Relaxed structures: Fm-3m TiN(100) on Fm-3m CdF2(110)

9 cells of TiN(100) on 4 of CdF2(110), with [013] along [1-1-2]; the film is strained by +3.8% and −2.2% in the plane and +0.0% along its normal. The learned potential PET-MAD placed the film on the substrate, for up to three pairs of terminations. DFT then relaxed up to 6 Å on each side of the interface, with the rest of the substrate held and the rest of the film rigid, and the same atoms of each slab alone.

The interface (40 Cd, 80 F, 54 N and 54 Ti atoms), relaxed in r2SCAN+rVV10:
228
Lattice="3.8031 5.3784 0 -11.4094 5.3784 0 0 0 43.2" pbc="T T F"
F 0.003 1.417 6.525
F -7.609 3.964 6.519
F -3.805 3.964 6.519
F -0.002 3.964 6.519
F -7.603 6.795 6.525
F -3.8 6.795 6.525
F 0.003 6.795 6.525
F -7.609 9.342 6.519
Cd -5.704 2.69 6.716
Cd -1.9 2.69 6.716
Cd 1.903 2.69 6.716
Cd -5.704 8.069 6.716
Cd -7.607 5.378 8.366
Cd -3.804 5.378 8.366
Cd -0.001 5.378 8.366
Cd 3.802 5.378 8.366
F -1.901 1.318 8.498
F -5.707 4.059 8.502
F -1.903 4.059 8.502
F 1.9 4.059 8.502
F -9.508 6.697 8.498
F -5.705 6.697 8.498
F -1.901 6.697 8.498
F -5.707 9.437 8.502
F -0.001 1.342 10.347
F -7.608 4.034 10.346
F -3.805 4.034 10.346
F -0.002 4.034 10.346
F -7.607 6.721 10.347
F -3.804 6.721 10.347
F -0.001 6.721 10.347
F -7.608 9.412 10.346
Cd -1.903 2.689 10.382
Cd 1.9 2.689 10.382
Cd -5.706 8.067 10.382
Cd -1.903 8.067 10.382
Cd 0 0 12.248
F -1.902 1.345 12.248
F -5.705 4.034 12.248
F -1.902 4.034 12.248
F 1.902 4.034 12.248
Cd -7.606 5.378 12.248
Cd -3.803 5.379 12.248
Cd 0 5.378 12.248
F -9.508 6.723 12.248
F -5.705 6.723 12.248
F -1.902 6.723 12.248
F -5.705 9.412 12.248
F 0 1.345 14.149
Cd -5.705 2.689 14.149
Cd -1.902 2.689 14.149
Cd 1.902 2.689 14.149
F -7.606 4.034 14.149
F -3.803 4.034 14.149
F 0 4.034 14.149
F -7.606 6.723 14.149
F -3.803 6.723 14.149
F 0 6.723 14.149
Cd -5.705 8.068 14.149
F -7.606 9.412 14.149
Cd 0 0 16.051
F -1.902 1.345 16.051
F -5.705 4.034 16.051
F -1.902 4.034 16.051
F 1.902 4.034 16.051
Cd -7.606 5.378 16.051
Cd -3.803 5.379 16.051
Cd 0 5.378 16.051
F -9.508 6.723 16.051
F -5.705 6.723 16.051
F -1.902 6.723 16.051
F -5.705 9.412 16.051
F 0 1.345 17.952
Cd -5.705 2.689 17.952
Cd -1.902 2.689 17.952
Cd 1.902 2.689 17.952
F -7.606 4.034 17.952
F -3.803 4.034 17.952
F 0 4.034 17.952
F -7.606 6.723 17.952
F -3.803 6.723 17.952
F 0 6.723 17.952
Cd -5.705 8.068 17.952
F -7.606 9.412 17.952
Cd -11.372 5.407 19.811
Cd -7.607 5.378 19.807
Cd -3.841 5.35 19.811
Cd 0 5.378 19.817
F -1.896 1.356 19.9
F -5.759 3.992 19.884
F -1.905 4.022 19.9
F 1.955 4.077 19.87
F -5.708 6.716 19.876
F -1.956 6.679 19.871
F -9.454 6.764 19.882
F -5.704 9.419 19.876
F 0.086 1.436 21.674
F -3.888 3.943 21.672
F 0.03 4 21.731
F -0.029 6.758 21.729
Cd -2.014 7.93 21.745
Cd -9.399 8.204 21.746
Cd -1.902 2.69 21.807
F -7.638 4.013 21.788
F -7.581 6.744 21.79
Cd -5.708 8.067 21.773
F -3.918 6.647 21.86
F -7.498 9.489 21.86
Cd -4.307 4.994 23.524
Cd -0.009 5.382 23.549
Cd -10.93 5.758 23.529
Cd -7.617 5.377 23.571
F -6.135 3.62 23.959
F -5.812 6.65 23.985
F -9.101 7.133 23.956
F -5.618 9.48 23.984
F -0.572 2.336 24.085
F -3.266 3.037 24.09
F 2.591 4.61 24.147
F -2.621 6.143 24.152
N -7.62 5.376 26.002
N -10.614 5.954 26.05
Ti -0.49 2.42 26.084
Ti -3.345 2.955 26.085
Ti -6.3 3.532 26.12
N -4.627 4.798 26.052
Ti 2.883 4.76 26.135
Ti -2.912 5.992 26.136
Ti -5.916 6.616 26.127
Ti -8.942 7.22 26.119
N -4.218 7.776 26.105
N -7.22 8.354 26.103
Ti -5.521 9.513 26.126
N -2.142 1.189 26.159
N 1.217 3.569 26.174
N -1.691 4.185 26.159
Ti -0.015 5.376 26.236
N -1.247 7.183 26.177
Ti -2.133 1.205 28.243
N -0.442 2.38 28.181
N -3.391 2.993 28.182
N -6.345 3.594 28.157
Ti 1.247 3.559 28.236
Ti -1.699 4.167 28.243
Ti -4.646 4.786 28.19
N 2.934 4.771 28.185
Ti -7.621 5.376 28.165
N -0.015 5.376 28.241
Ti -10.596 5.966 28.189
N -2.963 5.981 28.186
N -5.928 6.569 28.156
N -8.897 7.158 28.156
Ti -1.277 7.193 28.237
Ti -4.24 7.779 28.198
Ti -7.199 8.353 28.197
N -5.511 9.561 28.155
N -2.126 1.191 30.344
Ti -0.439 2.38 30.294
Ti -3.394 2.994 30.295
Ti -6.35 3.587 30.265
N 1.253 3.58 30.341
N -1.707 4.183 30.345
N -4.664 4.782 30.318
Ti 2.949 4.773 30.285
N -7.621 5.376 30.305
Ti -0.014 5.376 30.304
N -10.578 5.97 30.317
Ti -2.978 5.978 30.286
Ti -5.933 6.572 30.26
Ti -8.893 7.165 30.264
N -1.282 7.172 30.342
N -4.24 7.768 30.324
N -7.199 8.362 30.323
Ti -5.506 9.558 30.259
Ti -2.128 1.194 32.431
N -0.436 2.387 32.403
N -3.394 2.984 32.403
N -6.352 3.582 32.403
Ti 1.252 3.585 32.431
Ti -1.706 4.182 32.431
Ti -4.664 4.78 32.431
N 2.944 4.777 32.403
Ti -7.622 5.377 32.431
N -0.014 5.375 32.403
Ti -10.58 5.975 32.431
N -2.972 5.972 32.403
N -5.93 6.57 32.403
N -8.888 7.168 32.403
Ti -1.283 7.17 32.431
Ti -4.241 7.768 32.431
Ti -7.199 8.365 32.431
N -5.507 9.558 32.403
N -2.127 1.19 34.53
Ti -0.438 2.386 34.509
Ti -3.396 2.983 34.509
Ti -6.354 3.581 34.509
N 1.254 3.581 34.53
N -1.704 4.178 34.53
N -4.662 4.776 34.53
Ti 2.943 4.776 34.509
N -7.62 5.374 34.53
Ti -0.015 5.374 34.509
N -10.578 5.971 34.53
Ti -2.973 5.971 34.509
Ti -5.931 6.569 34.509
Ti -8.889 7.166 34.509
N -1.282 7.167 34.53
N -4.24 7.764 34.53
N -7.198 8.362 34.53
Ti -5.508 9.557 34.509
Ti -2.126 1.19 36.505
Ti 1.254 3.58 36.505
Ti -1.704 4.178 36.505
Ti -4.662 4.776 36.505
Ti -7.62 5.373 36.505
Ti -10.578 5.971 36.505
Ti -1.281 7.166 36.505
Ti -4.239 7.764 36.505
Ti -7.197 8.361 36.505
N -0.436 2.387 36.683
N -3.394 2.984 36.683
N -6.352 3.582 36.683
N 2.945 4.777 36.683
N -0.013 5.375 36.683
N -2.971 5.972 36.683
N -5.929 6.57 36.683
N -8.887 7.168 36.683
N -5.507 9.558 36.683

The strained slab of Fm-3m TiN(100) alone (54 N and 54 Ti atoms), relaxed in r2SCAN+rVV10:
108
Lattice="3.8031 5.3784 0 -11.4094 5.3784 0 0 0 24" pbc="T T F"
N -2.128 1.193 6.69
N 1.253 3.584 6.69
N -1.705 4.182 6.69
N -4.663 4.779 6.69
N -7.621 5.377 6.69
N -10.579 5.974 6.69
N -1.283 7.17 6.69
N -4.241 7.767 6.69
N -7.199 8.365 6.69
Ti -0.438 2.389 6.86
Ti -3.395 2.986 6.86
Ti -6.353 3.583 6.86
Ti 2.943 4.779 6.86
Ti -0.015 5.376 6.86
Ti -2.973 5.974 6.86
Ti -5.931 6.572 6.86
Ti -8.889 7.169 6.86
Ti -5.508 9.559 6.86
N -0.437 2.389 8.829
N -3.395 2.986 8.829
N -6.353 3.584 8.829
N 2.943 4.779 8.829
N -0.015 5.376 8.829
N -2.973 5.975 8.829
N -5.93 6.572 8.829
N -8.889 7.17 8.829
N -5.509 9.56 8.829
Ti -2.128 1.194 8.864
Ti 1.253 3.584 8.864
Ti -1.705 4.181 8.864
Ti -4.663 4.779 8.863
Ti -7.621 5.377 8.864
Ti -10.58 5.975 8.864
Ti -1.282 7.169 8.864
Ti -4.241 7.768 8.864
Ti -7.198 8.363 8.864
Ti -0.437 2.388 10.917
Ti -3.395 2.986 10.917
Ti -6.354 3.584 10.917
Ti 2.943 4.78 10.917
Ti -0.015 5.377 10.917
Ti -2.972 5.974 10.917
Ti -5.931 6.573 10.917
Ti -8.889 7.17 10.917
Ti -5.507 9.559 10.917
N -2.128 1.194 10.973
N 1.253 3.584 10.973
N -1.704 4.181 10.973
N -4.663 4.779 10.973
N -7.621 5.377 10.973
N -10.578 5.973 10.973
N -1.283 7.17 10.973
N -4.24 7.766 10.973
N -7.199 8.365 10.973
N -0.436 2.388 13.042
N -3.394 2.985 13.042
N -6.352 3.583 13.042
N 2.944 4.778 13.042
N -0.014 5.376 13.042
N -2.972 5.973 13.042
N -5.93 6.571 13.042
N -8.888 7.169 13.042
N -5.507 9.559 13.042
Ti -2.128 1.195 13.07
Ti 1.252 3.586 13.07
Ti -1.706 4.183 13.07
Ti -4.664 4.781 13.07
Ti -7.622 5.378 13.07
Ti -10.58 5.976 13.07
Ti -1.283 7.171 13.07
Ti -4.241 7.769 13.07
Ti -7.199 8.366 13.07
Ti -0.438 2.387 15.147
Ti -3.396 2.984 15.147
Ti -6.354 3.582 15.147
Ti 2.943 4.777 15.147
Ti -0.015 5.375 15.147
Ti -2.973 5.972 15.147
Ti -5.931 6.57 15.147
Ti -8.889 7.167 15.147
Ti -5.508 9.558 15.147
N -2.127 1.191 15.169
N 1.254 3.582 15.169
N -1.704 4.179 15.169
N -4.662 4.777 15.169
N -7.62 5.375 15.169
N -10.578 5.972 15.169
N -1.282 7.168 15.169
N -4.24 7.765 15.169
N -7.198 8.363 15.169
Ti -2.126 1.191 17.143
Ti 1.254 3.581 17.143
Ti -1.704 4.179 17.143
Ti -4.662 4.777 17.143
Ti -7.62 5.374 17.143
Ti -10.578 5.972 17.143
Ti -1.281 7.167 17.143
Ti -4.239 7.765 17.143
Ti -7.197 8.362 17.143
N -0.436 2.388 17.321
N -3.394 2.985 17.321
N -6.352 3.583 17.321
N 2.945 4.778 17.321
N -0.013 5.376 17.321
N -2.971 5.973 17.321
N -5.929 6.571 17.321
N -8.887 7.169 17.321
N -5.507 9.559 17.321
